Relaxed point defects in AlInS3 (P61)

Each is one defect in a periodic cell, named by the atoms that it adds and removes. Nearby atoms may have rearranged, and its site needn't be the most stable one. Unless it was free, the lattice is the bulk crystal's, which may come from another functional.

Mg in place of one Al atom (Al17In18MgS54, charge +1), loosely relaxed in r2SCAN:
90
Lattice="10.1687 5.8709 0 0 11.7419 0 0 0 17.9622" pbc="T T T"
Mg 1.766 11.302 0.206
S 2.27 7.978 1.912
S 9.206 8.042 1.995
S 5.658 13.828 1.993
S 5.321 5.994 2.151
S 8.715 11.779 2.175
In 1.097 5.818 2.371
In 7.843 5.887 2.394
S 1.958 11.688 2.507
S 5.635 9.701 2.628
S 9.075 15.473 2.64
S 2.434 3.722 2.685
In 4.404 11.836 2.735
Al 4.298 7.905 2.842
Al 1.087 1.972 2.945
Al 7.731 13.693 2.88
S 0.963 6.047 5.019
S 7.761 6.093 5.001
S 4.308 7.629 5.107
S 7.738 13.478 5.146
S 0.942 1.814 5.202
S 4.356 11.932 5.255
In 9.025 15.681 5.348
In 2.293 3.962 5.408
In 5.632 9.756 5.445
S 1.332 9.793 5.648
S 8.098 9.814 5.631
S 4.774 3.924 5.692
Al 2.164 7.728 5.865
Al 8.956 7.768 5.88
Al 5.635 13.624 5.975
S 2.063 3.865 8.039
S 8.797 15.638 7.977
S 2.39 7.56 8.12
S 9.155 7.579 8.135
S 5.437 9.73 8.076
S 5.819 13.454 8.227
In 1.125 9.78 8.325
In 4.544 3.922 8.398
In 7.927 9.797 8.363
S 5.75 6.087 8.64
S 9.177 11.933 8.622
S 2.388 11.919 8.68
Al 7.958 5.78 8.833
Al 1.216 5.76 8.856
Al 4.607 11.643 8.891
S 1.036 9.496 10.938
S 4.478 3.717 11.041
S 7.91 9.562 11.008
S 1.435 5.802 11.127
S 8.218 5.832 11.093
S 4.842 11.702 11.155
In 5.678 5.904 11.329
In 2.288 11.641 11.333
In 9.072 11.759 11.319
S 4.435 8.049 11.609
S 7.772 13.861 11.575
S 1.1 2.069 11.81
Al 5.839 9.779 11.818
Al 9.144 15.618 11.762
Al 2.415 3.899 11.884
S 2.495 11.298 13.935
S 5.917 5.774 13.996
S 9.234 11.617 14.024
S 9.209 15.873 14.026
S 2.497 4.179 14.148
S 5.949 9.947 14.092
In 4.534 7.839 14.286
In 7.906 13.72 14.262
In 1.514 1.833 14.406
S 2.065 7.643 14.493
S 5.455 13.792 14.574
Al 4.662 4.124 14.81
Al 1.167 9.692 14.75
Al 8.058 9.96 14.91
S 9.217 7.998 15.069
S 2.186 1.634 16.943
S 4.652 7.912 16.973
S 0.737 9.61 16.967
S 8.092 13.764 16.996
S 4.419 4.26 17.092
S 7.499 10.216 17.137
S 3.822 12.078 17.087
In 2.166 7.571 17.16
In 5.651 13.795 17.288
In 8.687 8.038 17.5
S 0.891 5.467 17.636
S 7.753 5.764 17.659
Al 5.535 6.06 17.848
Al 8.887 11.871 17.873

Mg in place of one Al atom (Al17In18MgS54, charge +3), loosely relaxed in r2SCAN:
90
Lattice="10.1687 5.8709 0 0 11.7419 0 0 0 17.9622" pbc="T T T"
Mg 1.616 11.324 0.238
S 2.276 7.967 1.92
S 5.632 13.732 1.92
S 9.198 8.027 2.005
S 5.307 5.945 2.156
S 8.719 11.764 2.152
In 1.091 5.806 2.365
In 7.826 5.881 2.413
S 1.967 11.671 2.515
S 5.666 9.653 2.645
S 9.054 15.465 2.622
S 2.428 3.707 2.659
In 4.409 11.761 2.795
Al 7.72 13.674 2.842
Al 4.313 7.867 2.853
Al 1.084 1.957 2.953
S 0.967 6.03 5.016
S 7.764 6.079 5.018
S 4.318 7.591 5.119
S 7.728 13.461 5.109
S 0.963 1.799 5.206
S 4.354 11.886 5.294
In 9.026 15.657 5.331
In 2.303 3.948 5.393
In 5.647 9.71 5.463
S 1.336 9.783 5.633
S 4.781 3.899 5.677
S 8.114 9.809 5.653
Al 2.173 7.716 5.861
Al 8.977 7.754 5.884
Al 5.641 13.594 5.969
S 2.074 3.883 8.034
S 8.823 15.634 7.983
S 2.407 7.581 8.123
S 9.185 7.575 8.139
S 5.459 9.713 8.106
S 5.852 13.451 8.221
In 1.148 9.799 8.314
In 4.56 3.91 8.369
In 7.956 9.795 8.365
S 5.752 6.081 8.645
S 9.18 11.953 8.638
S 2.411 11.939 8.68
Al 1.227 5.784 8.845
Al 7.972 5.785 8.822
Al 4.635 11.646 8.884
S 4.484 3.696 11.028
S 1.078 9.528 10.968
S 7.923 9.564 11.017
S 1.443 5.804 11.123
S 8.226 5.857 11.083
S 4.858 11.71 11.16
In 5.688 5.889 11.323
In 2.327 11.665 11.312
In 9.074 11.766 11.324
S 4.436 8.033 11.615
S 7.799 13.889 11.597
S 1.082 2.066 11.798
Al 5.841 9.77 11.805
Al 9.17 15.659 11.757
Al 2.422 3.904 11.858
S 5.929 5.742 13.986
S 2.498 11.423 14.046
S 9.243 11.629 14.019
S 9.23 15.928 14.022
S 2.496 4.184 14.132
S 5.922 9.962 14.083
In 4.575 7.817 14.297
In 7.948 13.755 14.27
In 1.385 1.93 14.375
S 2.096 7.699 14.498
S 5.479 13.766 14.577
Al 4.669 4.102 14.805
Al 1.17 9.731 14.766
Al 8.031 9.996 14.905
S 9.142 7.999 15.073
S 2.082 1.722 17.014
S 4.661 7.889 16.974
S 0.71 9.589 16.97
S 3.643 12.166 17.031
S 8.123 13.788 16.983
S 4.403 4.242 17.078
S 7.471 10.259 17.127
In 2.178 7.57 17.194
In 5.68 13.812 17.246
In 8.59 8.061 17.531
S 0.906 5.458 17.609
S 7.751 5.755 17.658
Al 5.534 6.029 17.859
Al 8.907 11.877 17.858

Mg in place of one Al atom (Al17In18MgS54, charge +2, atomic moments summing to 0.7 μB), loosely relaxed in r2SCAN:
90
Lattice="10.1687 5.8709 0 0 11.7419 0 0 0 17.9622" pbc="T T T"
Mg 1.62 11.33 0.245
S 2.281 7.971 1.917
S 5.635 13.73 1.912
S 9.212 8.015 1.993
S 5.313 5.953 2.157
S 8.723 11.761 2.159
In 1.1 5.817 2.376
In 7.832 5.873 2.413
S 1.974 11.682 2.517
S 5.66 9.655 2.645
S 9.055 15.457 2.621
S 2.43 3.715 2.67
In 4.415 11.767 2.806
Al 7.718 13.67 2.842
Al 4.307 7.872 2.858
Al 1.092 1.967 2.963
S 0.965 6.036 5.02
S 7.77 6.078 5.013
S 4.312 7.595 5.122
S 7.722 13.465 5.111
S 0.961 1.802 5.213
S 4.361 11.888 5.297
In 9.026 15.656 5.346
In 2.297 3.957 5.415
In 5.648 9.708 5.48
S 1.332 9.783 5.633
S 8.111 9.801 5.642
S 4.777 3.9 5.677
Al 2.165 7.72 5.868
Al 8.974 7.754 5.888
Al 5.637 13.603 5.978
S 2.066 3.87 8.046
S 8.816 15.625 7.99
S 2.397 7.574 8.128
S 9.177 7.569 8.142
S 5.46 9.709 8.108
S 5.845 13.451 8.228
In 1.142 9.793 8.315
In 4.549 3.912 8.375
In 7.954 9.789 8.368
S 5.759 6.071 8.631
S 9.181 11.94 8.626
S 2.415 11.93 8.665
Al 7.971 5.774 8.827
Al 1.223 5.772 8.852
Al 4.635 11.639 8.883
S 4.484 3.699 11.031
S 1.077 9.532 10.971
S 7.925 9.563 11.026
S 1.441 5.811 11.127
S 8.227 5.852 11.089
S 4.857 11.704 11.16
In 5.685 5.893 11.304
In 2.325 11.669 11.299
In 9.072 11.768 11.307
S 4.442 8.035 11.608
S 7.805 13.889 11.595
S 1.085 2.074 11.767
Al 2.424 3.912 11.849
Al 5.844 9.766 11.811
Al 9.173 15.656 11.767
S 5.922 5.74 13.982
S 9.246 11.623 14.019
S 9.229 15.928 14.031
S 2.491 4.183 14.129
S 5.919 9.96 14.09
S 2.484 11.43 14.052
In 1.382 1.933 14.337
In 4.558 7.813 14.275
In 7.953 13.748 14.262
S 2.085 7.703 14.494
S 5.481 13.769 14.57
Al 4.667 4.101 14.797
Al 1.169 9.731 14.783
Al 8.028 10 14.902
S 9.15 8.005 15.069
S 2.098 1.709 17.008
S 4.661 7.89 16.965
S 0.715 9.603 16.984
S 3.661 12.163 17.048
S 8.131 13.781 16.986
S 4.405 4.242 17.076
S 7.477 10.257 17.13
In 2.175 7.581 17.179
In 5.697 13.821 17.228
In 8.584 8.056 17.524
S 0.908 5.463 17.616
S 7.745 5.754 17.656
Al 5.528 6.037 17.857
Al 8.913 11.877 17.864
